Relaxed structures from a DFT study of these cases:
- MoO2Cl2 adsorbed on a full inhibitor layer of hexafluoroacetylacetone (enol) (bound by Hhfac + OH* → C5HO2F6* + H2O; 2.7 per nm²) on amorphous Al2O3 with 7.2 OH per nm²
- the reaction O-H* + MoO2Cl2 → O-MoO2Cl* + HCl at a full inhibitor layer of hexafluoroacetylacetone (enol) (bound by Hhfac + OH* → C5HO2F6* + H2O; 2.7 per nm²) on amorphous Al2O3 with 7.2 OH per nm²
- MoO2Cl2 adsorbed on a full inhibitor layer of hexafluoroacetylacetone (enol) (bound by Hhfac + OH* → C5HO2F6* + H2O; 2.7 per nm²), less one molecule per cell, on amorphous Al2O3 with 7.2 OH per nm²
- the reaction O-H* + MoO2Cl2 → O-MoO2Cl* + HCl at a full inhibitor layer of hexafluoroacetylacetone (enol) (bound by Hhfac + OH* → C5HO2F6* + H2O; 2.7 per nm²), less one molecule per cell, on amorphous Al2O3 with 7.2 OH per nm²
- the reaction [C5HF6O2]* + MoO2Cl2 → Cl* + [C5HF6O2]MoO2Cl at a full inhibitor layer of hexafluoroacetylacetone (enol) (bound by Hhfac + OH* → C5HO2F6* + H2O; 2.7 per nm²), less one molecule per cell, on amorphous Al2O3 with 7.2 OH per nm²

They can include metastable forms and reference structures, such as a clean host or a free molecule. Learned potentials proposed many of the starting structures, and made any amorphous part.

A slab (Al36C15Cl2F18H14MoO66), relaxed in r2SCAN+rVV10 with the first 52 atoms held:
152
Lattice="10.3634 0 0 -0.0736 10.699 0 0 0 30" pbc="T T F"
H 0.559 4.656 6
H 9.607 0.713 6.199
H 5.632 10.403 6.731
O 0.467 5.129 6.829
O 9.748 10.666 6.761
H 9.216 6.821 7.071
O 5.081 10.394 7.52
H 5.85 3.325 7.611
H 1.074 0.032 7.696
O 8.667 6.339 7.703
O 9.895 2.857 7.856
O 7.309 9.059 7.923
O 7.394 1.112 8.008
O 5.21 2.731 8.013
O 2.407 3.369 8.13
Al 9.449 4.684 8.081
Al 1.776 5.05 8.104
O 2.843 6.349 8.106
Al 8.641 10.293 8.097
O 1.708 0.529 8.281
Al 1.059 2.227 8.485
Al 5.694 1.061 8.626
O 7.882 4.029 8.639
O 9.609 8.793 8.656
Al 8.473 2.212 8.85
Al 5.698 9.097 8.78
Al 8.071 7.672 8.858
O 3.776 9.044 9.201
Al 3.864 3.176 9.336
O 0.419 4.942 9.326
O 9.387 0.712 9.424
Al 3.141 7.388 9.432
O 4.031 1.361 9.509
O 6.329 7.542 9.528
Al 2.936 10.63 9.5
O 5.972 10.427 9.972
Al 6.879 4.149 10.114
O 0.801 2.328 10.245
O 5.134 4.168 10.174
Al 10.305 8.272 10.16
O 1.593 7.613 10.329
O 9.011 7.104 10.36
O 7.605 2.534 10.503
O 2.728 4.054 10.619
Al 0.226 0.58 10.739
O 4.096 6.629 10.674
Al 0.954 4.024 10.781
O 1.936 10.629 10.955
O 7.274 5.504 11.122
Al 5.875 6.843 11.183
O 9.971 9.604 11.252
Al 4.009 4.947 11.604
Al 8.875 5.935 11.706
Al 5.927 10.141 11.655
O 10.06 4.562 11.939
Al 8.036 1.824 12.083
Al 1.982 7.281 12.078
O 9.758 1.321 12.212
O 6.367 8.425 12.172
O 4.422 10.533 12.525
O 7 0.51 12.551
O 2.471 5.658 12.561
O 5.233 5.973 12.621
O 0.285 7.502 12.738
Al 2.565 10.4 12.717
O 4.519 3.586 12.79
Al 10.097 9.183 12.907
O 2.742 8.533 13.049
O 7.64 3.127 13.175
O 2.305 1.456 13.266
O 8.68 6.03 13.491
O 0.869 10.271 13.586
Al 0.393 1.268 13.713
Al 3.529 2.542 13.774
Al 6.038 3.333 13.799
Al 9.659 4.39 13.788
Al 7.005 8.433 13.843
O 8.737 8.928 13.998
Al 5.251 0.163 14.141
O 0.234 2.919 14.336
Al 2.297 5.393 14.298
Al 5.178 6.108 14.33
O 5.066 1.881 14.492
O 0.601 5.484 14.549
Al 10.032 6.984 14.484
H 1.632 3.346 14.762
O 2.603 3.706 14.771
O 6.542 9.927 14.773
O 6.027 4.679 14.937
O 3.525 6.574 14.856
O 6.506 7.114 14.852
Al 2.83 8.328 14.907
O 3.647 10.04 14.875
O 9.301 0.972 15.019
O 1.023 8.047 15.232
O 8.707 4.199 15.321
Al 8.273 10.235 15.297
Al 7.598 5.601 15.485
H 3.287 10.552 15.658
Al 9.369 2.631 15.802
O 8.919 6.849 15.9
H 0.87 8.249 16.186
H 8.662 7.688 16.362
O 2.513 0.888 16.562
O 3.056 8.405 16.723
O 8.437 9.358 16.749
O 0.35 2.794 17.002
O 8.104 2.258 17.102
F 5.646 8.388 17.222
F 4.979 0.254 17.258
O 7.234 5.246 17.295
F 1.988 5.617 17.326
C 3.039 1.645 17.389
H 9.162 9.43 17.383
F 5.295 2.372 17.57
C 1.297 3.366 17.614
F 10.259 5.286 17.753
C 4.483 1.346 17.857
C 2.521 2.835 17.933
C 3.39 8.414 17.94
O 0.486 8.748 17.867
C 1.116 4.842 18.015
C 4.846 8.04 18.223
C 8.062 2.507 18.351
C 7.595 4.965 18.448
F 4.915 6.692 18.352
H 3.193 3.443 18.522
F 9.516 0.733 18.816
F 7.75 7.308 18.771
C 1.168 8.792 18.896
F 7.385 0.34 18.997
C 7.869 3.702 19.01
C 2.568 8.642 19.019
F 4.523 1.143 19.184
C 8.336 1.256 19.202
F 1.374 5.037 19.32
C 7.784 6.158 19.426
F 5.304 8.583 19.355
O 4.773 4.235 19.742
H 3.006 8.654 20.006
H 7.982 3.682 20.086
F 8.962 6.061 20.062
F 9.481 9.021 20.108
C 0.439 9.01 20.245
F 6.828 6.175 20.377
F 8.406 1.498 20.514
F 0.818 10.179 20.798
F 0.76 8.035 21.116
Mo 4.429 4.291 21.386
Cl 2.811 2.799 21.817
Cl 3.812 6.372 21.958
O 5.836 3.852 22.185

A slab (Al36C15Cl2F18H14MoO66), relaxed in r2SCAN+rVV10 with the first 52 atoms held:
152
Lattice="10.3634 0 0 -0.0736 10.699 0 0 0 30" pbc="T T F"
H 0.559 4.656 6
H 9.607 0.713 6.199
H 5.632 10.403 6.731
O 0.467 5.129 6.829
O 9.748 10.666 6.761
H 9.216 6.821 7.071
O 5.081 10.394 7.52
H 5.85 3.325 7.611
H 1.074 0.032 7.696
O 8.667 6.339 7.703
O 9.895 2.857 7.856
O 7.309 9.059 7.923
O 7.394 1.112 8.008
O 5.21 2.731 8.013
O 2.407 3.369 8.13
Al 9.449 4.684 8.081
Al 1.776 5.05 8.104
O 2.843 6.349 8.106
Al 8.641 10.293 8.097
O 1.708 0.529 8.281
Al 1.059 2.227 8.485
Al 5.694 1.061 8.626
O 7.882 4.029 8.639
O 9.609 8.793 8.656
Al 8.473 2.212 8.85
Al 5.698 9.097 8.78
Al 8.071 7.672 8.858
O 3.776 9.044 9.201
Al 3.864 3.176 9.336
O 0.419 4.942 9.326
O 9.387 0.712 9.424
Al 3.141 7.388 9.432
O 4.031 1.361 9.509
O 6.329 7.542 9.528
Al 2.936 10.63 9.5
O 5.972 10.427 9.972
Al 6.879 4.149 10.114
O 0.801 2.328 10.245
O 5.134 4.168 10.174
Al 10.305 8.272 10.16
O 1.593 7.613 10.329
O 9.011 7.104 10.36
O 7.605 2.534 10.503
O 2.728 4.054 10.619
Al 0.226 0.58 10.739
O 4.096 6.629 10.674
Al 0.954 4.024 10.781
O 1.936 10.629 10.955
O 7.274 5.504 11.122
Al 5.875 6.843 11.183
O 9.971 9.604 11.252
Al 4.009 4.947 11.604
Al 8.875 5.936 11.708
Al 5.929 10.141 11.656
O 10.057 4.561 11.937
Al 8.04 1.824 12.081
Al 1.978 7.278 12.078
O 9.761 1.321 12.21
O 6.367 8.424 12.174
O 7.006 0.51 12.547
O 4.424 10.532 12.528
O 2.468 5.655 12.559
O 5.233 5.976 12.625
O 0.277 7.495 12.733
Al 2.565 10.398 12.716
O 4.519 3.588 12.787
Al 10.094 9.179 12.907
O 2.738 8.531 13.047
O 7.648 3.132 13.17
O 2.308 1.452 13.268
O 8.67 6.022 13.496
O 0.869 10.265 13.583
Al 0.396 1.263 13.711
Al 3.531 2.542 13.773
Al 6.042 3.335 13.791
Al 9.652 4.377 13.783
Al 6.998 8.429 13.849
O 8.733 8.921 13.996
Al 5.246 0.164 14.148
O 0.237 2.913 14.333
Al 2.292 5.39 14.297
Al 5.174 6.109 14.336
O 5.072 1.886 14.483
O 0.595 5.477 14.542
Al 10.026 6.976 14.482
H 1.632 3.341 14.758
O 2.603 3.703 14.769
O 6.541 9.928 14.772
O 6.03 4.678 14.934
O 3.517 6.572 14.854
O 6.496 7.119 14.87
Al 2.823 8.326 14.905
O 3.648 10.036 14.877
O 9.305 0.963 15.012
O 1.015 8.04 15.227
O 8.709 4.183 15.322
Al 8.272 10.23 15.295
Al 7.601 5.591 15.481
H 3.301 10.539 15.672
Al 9.376 2.618 15.8
O 8.915 6.842 15.9
H 0.862 8.233 16.184
H 8.657 7.683 16.358
O 2.548 0.866 16.595
O 3.042 8.419 16.719
O 8.436 9.349 16.744
O 0.374 2.741 16.993
F 5.133 0.488 17.096
O 8.107 2.217 17.1
O 7.273 5.188 17.292
F 2.004 5.566 17.299
C 3.057 1.609 17.447
F 5.64 8.623 17.427
H 9.16 9.418 17.379
C 1.308 3.324 17.617
F 10.264 5.243 17.679
F 4.981 6.598 17.8
C 3.357 8.273 17.935
O 0.467 8.694 17.865
C 4.453 1.22 17.988
C 2.527 2.801 17.975
C 1.115 4.806 17.986
C 4.814 7.889 18.168
F 5.203 2.288 18.294
C 8.087 2.46 18.349
C 7.644 4.918 18.442
H 3.173 3.418 18.583
F 9.522 0.668 18.807
F 7.73 7.263 18.777
C 1.14 8.646 18.899
F 7.388 0.301 19.008
C 7.921 3.659 19.01
C 2.527 8.399 19.021
F 4.321 0.482 19.104
C 8.352 1.206 19.199
F 1.334 5.03 19.29
C 7.832 6.11 19.417
F 5.174 8.003 19.451
O 4.467 4.678 19.772
F 9.034 6.05 20.009
H 2.953 8.319 20.009
H 8.059 3.643 20.082
F 9.464 8.946 20.115
C 0.422 8.892 20.249
F 6.912 6.077 20.406
F 8.437 1.453 20.511
F 0.839 10.053 20.788
F 0.714 7.915 21.129
Mo 4.254 4.518 21.43
O 2.856 3.62 21.636
Cl 5.98 3.371 22.305
Cl 3.978 6.544 22.361

A slab (Al36C15Cl2F18H14MoO66), relaxed in r2SCAN+rVV10 with the first 52 atoms held:
152
Lattice="10.3634 0 0 -0.0736 10.699 0 0 0 30" pbc="T T F"
H 0.559 4.656 6
H 9.607 0.713 6.199
H 5.632 10.403 6.731
O 0.467 5.129 6.829
O 9.748 10.666 6.761
H 9.216 6.821 7.071
O 5.081 10.394 7.52
H 5.85 3.325 7.611
H 1.074 0.032 7.696
O 8.667 6.339 7.703
O 9.895 2.857 7.856
O 7.309 9.059 7.923
O 7.394 1.112 8.008
O 5.21 2.731 8.013
O 2.407 3.369 8.13
Al 9.449 4.684 8.081
Al 1.776 5.05 8.104
O 2.843 6.349 8.106
Al 8.641 10.293 8.097
O 1.708 0.529 8.281
Al 1.059 2.227 8.485
Al 5.694 1.061 8.626
O 7.882 4.029 8.639
O 9.609 8.793 8.656
Al 8.473 2.212 8.85
Al 5.698 9.097 8.78
Al 8.071 7.672 8.858
O 3.776 9.044 9.201
Al 3.864 3.176 9.336
O 0.419 4.942 9.326
O 9.387 0.712 9.424
Al 3.141 7.388 9.432
O 4.031 1.361 9.509
O 6.329 7.542 9.528
Al 2.936 10.63 9.5
O 5.972 10.427 9.972
Al 6.879 4.149 10.114
O 0.801 2.328 10.245
O 5.134 4.168 10.174
Al 10.305 8.272 10.16
O 1.593 7.613 10.329
O 9.011 7.104 10.36
O 7.605 2.534 10.503
O 2.728 4.054 10.619
Al 0.226 0.58 10.739
O 4.096 6.629 10.674
Al 0.954 4.024 10.781
O 1.936 10.629 10.955
O 7.274 5.504 11.122
Al 5.875 6.843 11.183
O 9.971 9.604 11.252
Al 4.009 4.947 11.604
Al 8.875 5.935 11.706
Al 5.926 10.14 11.653
O 10.06 4.563 11.938
Al 8.034 1.824 12.084
Al 1.983 7.281 12.079
O 9.756 1.319 12.211
O 6.368 8.425 12.172
O 4.422 10.534 12.521
O 6.993 0.513 12.553
O 2.471 5.658 12.562
O 5.233 5.974 12.621
O 0.286 7.503 12.737
Al 2.566 10.402 12.718
O 4.517 3.588 12.792
Al 10.1 9.184 12.907
O 2.744 8.534 13.048
O 7.639 3.127 13.174
O 2.305 1.458 13.265
O 8.68 6.031 13.492
O 0.871 10.272 13.585
Al 0.395 1.269 13.71
Al 3.528 2.543 13.778
Al 6.037 3.335 13.799
Al 9.661 4.392 13.787
Al 7.007 8.434 13.843
O 8.739 8.928 13.997
Al 5.258 0.168 14.134
O 0.232 2.92 14.333
Al 2.298 5.395 14.3
Al 5.178 6.11 14.33
O 5.068 1.883 14.49
O 0.602 5.486 14.548
Al 10.034 6.986 14.484
H 1.636 3.348 14.77
O 2.605 3.708 14.776
O 6.545 9.928 14.773
O 6.028 4.681 14.936
O 3.526 6.576 14.855
O 6.507 7.116 14.851
Al 2.833 8.332 14.906
O 3.65 10.045 14.87
O 9.303 0.97 15.016
O 1.026 8.049 15.231
O 8.707 4.2 15.32
Al 8.275 10.234 15.298
Al 7.599 5.604 15.478
H 3.293 10.559 15.652
Al 9.37 2.631 15.795
O 8.92 6.85 15.899
H 0.873 8.251 16.185
H 8.662 7.689 16.361
O 2.516 0.898 16.559
O 3.063 8.409 16.72
O 8.44 9.357 16.749
O 0.346 2.793 16.998
O 8.098 2.249 17.091
F 5.654 8.405 17.225
F 4.971 0.257 17.278
O 7.235 5.258 17.294
F 1.985 5.6 17.327
C 3.028 1.642 17.408
H 9.17 9.425 17.378
F 5.281 2.38 17.555
C 1.284 3.357 17.632
F 10.253 5.285 17.752
C 4.477 1.355 17.868
C 3.395 8.43 17.937
O 0.489 8.745 17.86
C 2.497 2.815 17.975
C 1.108 4.836 18.024
C 4.852 8.062 18.225
C 8.063 2.501 18.338
C 7.597 4.964 18.442
F 4.923 6.715 18.361
H 3.157 3.408 18.59
F 9.517 0.73 18.817
F 7.732 7.305 18.796
C 1.17 8.795 18.89
F 7.385 0.335 18.987
C 7.877 3.699 18.996
C 2.571 8.662 19.013
F 4.535 1.172 19.196
C 8.333 1.252 19.193
F 1.363 5.043 19.325
C 7.779 6.147 19.434
F 5.306 8.612 19.356
O 4.767 4.269 19.695
H 3.009 8.685 20
H 8.007 3.677 20.069
F 8.958 6.052 20.067
F 9.478 9.006 20.096
C 0.436 8.998 20.239
F 6.825 6.146 20.392
F 8.395 1.499 20.506
F 0.809 10.159 20.807
F 0.756 8.01 21.098
Mo 4.405 4.358 21.333
O 3.067 3.378 21.566
Cl 3.859 6.464 21.889
Cl 6.132 3.537 22.518

A slab (Al36C15Cl2F18H14MoO66), relaxed in r2SCAN+rVV10 with the first 52 atoms held:
152
Lattice="10.3634 0 0 -0.0736 10.699 0 0 0 30" pbc="T T F"
H 0.559 4.656 6
H 9.607 0.713 6.199
H 5.632 10.403 6.731
O 0.467 5.129 6.829
O 9.748 10.666 6.761
H 9.216 6.821 7.071
O 5.081 10.394 7.52
H 5.85 3.325 7.611
H 1.074 0.032 7.696
O 8.667 6.339 7.703
O 9.895 2.857 7.856
O 7.309 9.059 7.923
O 7.394 1.112 8.008
O 5.21 2.731 8.013
O 2.407 3.369 8.13
Al 9.449 4.684 8.081
Al 1.776 5.05 8.104
O 2.843 6.349 8.106
Al 8.641 10.293 8.097
O 1.708 0.529 8.281
Al 1.059 2.227 8.485
Al 5.694 1.061 8.626
O 7.882 4.029 8.639
O 9.609 8.793 8.656
Al 8.473 2.212 8.85
Al 5.698 9.097 8.78
Al 8.071 7.672 8.858
O 3.776 9.044 9.201
Al 3.864 3.176 9.336
O 0.419 4.942 9.326
O 9.387 0.712 9.424
Al 3.141 7.388 9.432
O 4.031 1.361 9.509
O 6.329 7.542 9.528
Al 2.936 10.63 9.5
O 5.972 10.427 9.972
Al 6.879 4.149 10.114
O 0.801 2.328 10.245
O 5.134 4.168 10.174
Al 10.305 8.272 10.16
O 1.593 7.613 10.329
O 9.011 7.104 10.36
O 7.605 2.534 10.503
O 2.728 4.054 10.619
Al 0.226 0.58 10.739
O 4.096 6.629 10.674
Al 0.954 4.024 10.781
O 1.936 10.629 10.955
O 7.274 5.504 11.122
Al 5.875 6.843 11.183
O 9.971 9.604 11.252
Al 4.009 4.947 11.604
Al 8.873 5.922 11.703
Al 5.936 10.142 11.663
O 10.054 4.548 11.944
Al 8.063 1.809 12.075
Al 1.99 7.299 12.082
O 9.789 1.325 12.225
O 6.377 8.422 12.174
O 7.072 0.462 12.533
O 2.463 5.667 12.539
O 5.239 5.967 12.604
O 4.436 10.505 12.573
O 0.275 7.521 12.728
Al 2.555 10.401 12.711
O 4.502 3.588 12.78
Al 10.083 9.206 12.914
O 2.735 8.549 13.074
O 2.31 1.451 13.249
O 7.658 3.116 13.159
O 8.663 6.026 13.493
O 0.87 10.266 13.607
Al 0.414 1.272 13.746
Al 3.53 2.532 13.783
Al 6.042 3.32 13.755
Al 9.666 4.345 13.803
Al 7.008 8.44 13.842
O 8.743 8.93 14.045
Al 5.226 0.141 14.201
Al 2.303 5.389 14.275
Al 5.185 6.103 14.307
O 5.094 1.871 14.419
O 0.228 2.897 14.414
Al 10.047 6.957 14.422
O 0.604 5.462 14.497
O 2.631 3.722 14.767
O 3.539 6.579 14.791
O 6.504 7.12 14.835
O 6.545 9.92 14.815
H 1.686 3.351 14.865
O 6.043 4.673 14.877
Al 2.847 8.299 14.949
O 9.286 0.952 15.015
O 3.669 10.005 14.977
O 1.04 7.996 15.227
O 8.688 4.18 15.325
Al 8.262 10.238 15.308
Al 7.599 5.597 15.399
Al 9.281 2.595 15.822
O 8.944 6.813 15.834
H 3.357 10.493 15.771
H 0.894 7.95 16.195
O 2.392 1.345 16.289
H 9.33 6.829 16.722
O 3.1 8.324 16.786
F 4.978 1.002 16.945
O 7.75 2.187 16.886
F 4.697 3.145 16.914
F 2.106 5.708 16.937
O 8.572 9.617 16.912
O 7.125 5.523 17.185
C 2.779 1.884 17.33
O 10.302 2.739 17.26
F 4.259 5.706 17.285
C 4.303 2.005 17.522
C 3.083 6.145 17.777
O 0.11 7.751 17.808
C 3.098 7.666 17.888
C 7.429 2.466 18.083
C 0.749 2.971 18.214
C 2.047 2.573 18.327
C 6.957 4.973 18.286
Mo 9.73 9.235 18.264
O 0.614 10.359 18.281
F 6.785 0.204 18.575
O 3.391 10.453 18.579
C 7.08 3.647 18.712
F 4.686 2.094 18.8
F 9.982 4.952 18.826
F 2.886 5.531 18.938
F 8.805 0.841 19.03
C 7.495 1.237 19.021
F 6.385 7.181 18.973
H 2.588 2.887 19.205
C 3.151 8.176 19.153
C 0.171 3.837 19.346
C 6.559 5.943 19.429
C 3.256 9.575 19.407
H 6.856 3.525 19.761
F 9.571 3.179 20.014
F 5.422 5.55 20.024
H 3.116 7.495 19.99
F 1.076 4.208 20.25
F 7.147 1.47 20.278
Cl 8.906 8.86 20.33
F 7.52 5.961 20.364
C 3.153 9.984 20.898
F 3.554 0.56 21.086
F 1.904 9.793 21.352
F 3.978 9.231 21.671
H 5.678 10.093 22.66
Cl 6.795 10.448 23.177

A slab (Al36C15ClF18H13MoO66), relaxed in r2SCAN+rVV10 with the first 52 atoms held:
150
Lattice="10.3634 0 0 -0.0736 10.699 0 0 0 30" pbc="T T F"
H 0.559 4.656 6
H 9.607 0.713 6.199
H 5.632 10.403 6.731
O 0.467 5.129 6.829
O 9.748 10.666 6.761
H 9.216 6.821 7.071
O 5.081 10.394 7.52
H 5.85 3.325 7.611
H 1.074 0.032 7.696
O 8.667 6.339 7.703
O 9.895 2.857 7.856
O 7.309 9.059 7.923
O 7.394 1.112 8.008
O 5.21 2.731 8.013
O 2.407 3.369 8.13
Al 9.449 4.684 8.081
Al 1.776 5.05 8.104
O 2.843 6.349 8.106
Al 8.641 10.293 8.097
O 1.708 0.529 8.281
Al 1.059 2.227 8.485
Al 5.694 1.061 8.626
O 7.882 4.029 8.639
O 9.609 8.793 8.656
Al 8.473 2.212 8.85
Al 5.698 9.097 8.78
Al 8.071 7.672 8.858
O 3.776 9.044 9.201
Al 3.864 3.176 9.336
O 0.419 4.942 9.326
O 9.387 0.712 9.424
Al 3.141 7.388 9.432
O 4.031 1.361 9.509
O 6.329 7.542 9.528
Al 2.936 10.63 9.5
O 5.972 10.427 9.972
Al 6.879 4.149 10.114
O 0.801 2.328 10.245
O 5.134 4.168 10.174
Al 10.305 8.272 10.16
O 1.593 7.613 10.329
O 9.011 7.104 10.36
O 7.605 2.534 10.503
O 2.728 4.054 10.619
Al 0.226 0.58 10.739
O 4.096 6.629 10.674
Al 0.954 4.024 10.781
O 1.936 10.629 10.955
O 7.274 5.504 11.122
Al 5.875 6.843 11.183
O 9.971 9.604 11.252
Al 4.009 4.947 11.604
Al 8.874 5.922 11.703
Al 5.935 10.141 11.662
O 10.055 4.548 11.945
Al 8.062 1.809 12.075
Al 1.991 7.3 12.083
O 9.789 1.324 12.226
O 6.377 8.422 12.174
O 7.067 0.464 12.535
O 2.464 5.668 12.539
O 5.24 5.967 12.604
O 4.435 10.505 12.572
O 0.277 7.521 12.729
Al 2.555 10.403 12.708
O 4.501 3.588 12.781
Al 10.085 9.206 12.914
O 2.736 8.551 13.076
O 2.311 1.451 13.249
O 7.658 3.116 13.159
O 8.664 6.026 13.493
O 0.871 10.266 13.607
Al 0.417 1.273 13.747
Al 3.531 2.531 13.786
Al 6.042 3.321 13.754
Al 9.668 4.345 13.804
Al 7.01 8.439 13.843
O 8.747 8.929 14.045
Al 5.233 0.143 14.197
Al 2.304 5.389 14.275
Al 5.186 6.103 14.307
O 5.097 1.872 14.419
O 0.23 2.897 14.415
Al 10.048 6.958 14.422
O 0.605 5.462 14.498
O 2.633 3.723 14.768
O 3.54 6.577 14.792
O 6.506 7.12 14.835
O 6.55 9.921 14.815
H 1.689 3.352 14.869
O 6.044 4.673 14.877
Al 2.852 8.298 14.95
O 9.29 0.952 15.019
O 3.688 9.996 14.984
O 1.042 7.996 15.228
O 8.69 4.18 15.325
Al 8.265 10.238 15.306
Al 7.6 5.597 15.397
Al 9.286 2.597 15.824
O 8.944 6.812 15.834
H 3.402 10.461 15.799
H 0.898 7.949 16.195
O 2.398 1.36 16.284
H 9.331 6.827 16.722
O 3.104 8.322 16.783
F 4.99 1.026 16.942
O 7.754 2.188 16.889
F 4.694 3.166 16.926
F 2.103 5.709 16.947
O 8.569 9.616 16.911
O 7.124 5.521 17.184
C 2.783 1.891 17.329
O 10.301 2.747 17.265
F 4.255 5.721 17.306
C 4.306 2.019 17.524
C 3.074 6.155 17.792
O 0.093 7.744 17.819
C 3.081 7.676 17.893
C 7.432 2.466 18.086
C 0.75 2.971 18.22
C 2.047 2.572 18.332
C 6.955 4.972 18.285
Mo 9.716 9.23 18.269
O 0.605 10.349 18.295
O 3.401 10.457 18.533
F 6.782 0.206 18.576
C 7.082 3.646 18.714
F 4.686 2.1 18.804
F 9.992 4.954 18.846
F 8.804 0.837 19.029
C 7.495 1.235 19.021
F 2.874 5.545 18.954
F 6.376 7.178 18.972
H 2.586 2.878 19.213
C 3.096 8.203 19.151
C 0.175 3.832 19.357
C 6.553 5.94 19.427
C 3.182 9.611 19.376
H 6.857 3.526 19.763
F 9.57 3.174 20.019
F 5.418 5.544 20.024
H 3.022 7.54 19.999
F 7.151 1.467 20.282
F 1.08 4.191 20.266
Cl 8.872 8.852 20.33
F 7.515 5.961 20.362
C 2.961 10.06 20.841
F 3.105 0.684 20.965
F 1.75 9.663 21.278
F 3.882 9.511 21.654

A slab (Al36C15Cl2F18H14MoO66), relaxed in r2SCAN+rVV10 with the first 52 atoms held:
152
Lattice="10.3634 0 0 -0.0736 10.699 0 0 0 30" pbc="T T F"
H 0.559 4.656 6
H 9.607 0.713 6.199
H 5.632 10.403 6.731
O 0.467 5.129 6.829
O 9.748 10.666 6.761
H 9.216 6.821 7.071
O 5.081 10.394 7.52
H 5.85 3.325 7.611
H 1.074 0.032 7.696
O 8.667 6.339 7.703
O 9.895 2.857 7.856
O 7.309 9.059 7.923
O 7.394 1.112 8.008
O 5.21 2.731 8.013
O 2.407 3.369 8.13
Al 9.449 4.684 8.081
Al 1.776 5.05 8.104
O 2.843 6.349 8.106
Al 8.641 10.293 8.097
O 1.708 0.529 8.281
Al 1.059 2.227 8.485
Al 5.694 1.061 8.626
O 7.882 4.029 8.639
O 9.609 8.793 8.656
Al 8.473 2.212 8.85
Al 5.698 9.097 8.78
Al 8.071 7.672 8.858
O 3.776 9.044 9.201
Al 3.864 3.176 9.336
O 0.419 4.942 9.326
O 9.387 0.712 9.424
Al 3.141 7.388 9.432
O 4.031 1.361 9.509
O 6.329 7.542 9.528
Al 2.936 10.63 9.5
O 5.972 10.427 9.972
Al 6.879 4.149 10.114
O 0.801 2.328 10.245
O 5.134 4.168 10.174
Al 10.305 8.272 10.16
O 1.593 7.613 10.329
O 9.011 7.104 10.36
O 7.605 2.534 10.503
O 2.728 4.054 10.619
Al 0.226 0.58 10.739
O 4.096 6.629 10.674
Al 0.954 4.024 10.781
O 1.936 10.629 10.955
O 7.274 5.504 11.122
Al 5.875 6.843 11.183
O 9.971 9.604 11.252
Al 4.009 4.947 11.604
Al 5.926 10.102 11.648
Al 8.871 5.948 11.707
O 10.041 4.581 11.908
Al 8.009 1.831 12.092
Al 1.979 7.298 12.082
O 9.705 1.268 12.204
O 6.41 8.407 12.203
O 2.469 5.671 12.54
O 4.412 10.473 12.497
O 6.909 0.545 12.591
O 4.524 3.602 12.742
O 5.257 5.964 12.663
O 0.284 7.509 12.727
Al 2.559 10.399 12.691
Al 10.104 9.187 12.909
O 2.727 8.557 13.059
O 2.284 1.452 13.217
O 7.62 3.168 13.151
O 8.669 6.05 13.497
O 0.873 10.276 13.579
Al 0.387 1.276 13.681
Al 3.502 2.544 13.679
Al 6.015 3.286 13.766
Al 9.639 4.393 13.755
Al 7.055 8.365 13.895
O 8.785 8.898 14.046
Al 5.366 0.169 14.051
O 0.167 2.926 14.177
O 5.018 1.856 14.333
Al 2.267 5.428 14.276
Al 5.162 6.076 14.387
O 0.576 5.493 14.506
Al 10.037 7.006 14.482
O 2.745 3.785 14.707
O 3.518 6.613 14.808
O 6.607 9.887 14.777
O 6.555 7.006 14.9
Al 2.844 8.349 14.915
O 3.776 10.033 14.903
O 9.415 0.978 15.129
O 5.931 4.545 15.085
O 1.039 8.041 15.239
H 2.103 3.437 15.381
O 8.75 4.182 15.355
Al 8.322 10.26 15.355
Al 7.698 5.6 15.599
Al 9.66 2.7 15.802
H 3.691 10.366 15.811
O 8.969 6.855 15.953
H 0.923 8.121 16.221
H 8.755 7.698 16.436
Cl 6.717 1.956 16.589
O 0.988 2.993 16.581
O 3.05 8.428 16.72
O 3.878 2.868 16.767
O 8.519 9.36 16.799
F 2.055 5.527 16.852
Mo 5.212 3.805 17.154
O 4.629 5.393 17.155
F 5.71 8.243 17.262
O 7.3 5.046 17.382
H 9.205 9.496 17.459
O 9.159 2.477 17.597
F 4.965 10.253 17.564
C 1.382 3.436 17.739
F 0.097 5.409 17.74
O 2.047 0.543 17.939
C 1.345 4.953 17.854
C 3.46 8.504 17.92
O 0.575 8.237 17.958
C 4.907 8.978 18.037
C 7.778 5.062 18.592
C 1.82 2.75 18.82
C 8.917 2.829 18.758
F 7.874 7.393 18.838
C 2.112 1.342 18.852
F 1.869 5.397 18.996
C 1.293 8.169 18.962
C 2.704 8.289 19.039
F 9.655 0.641 19.302
C 8.455 4.074 19.252
F 5.387 8.991 19.274
Cl 5.275 3.326 19.38
C 7.351 6.297 19.397
F 6.016 6.405 19.372
H 2.078 3.324 19.694
C 9.081 1.72 19.824
H 3.178 8.324 20.006
F 3.816 0.261 20.122
C 2.611 0.829 20.238
F 7.877 1.377 20.295
H 8.57 4.216 20.318
F -0.046 6.717 20.272
C 0.532 7.935 20.293
F 9.918 8.834 20.447
F 7.722 6.248 20.676
F 1.684 10.607 20.713
F 9.827 2.145 20.856
F 2.706 1.794 21.165
F 1.318 7.976 21.375
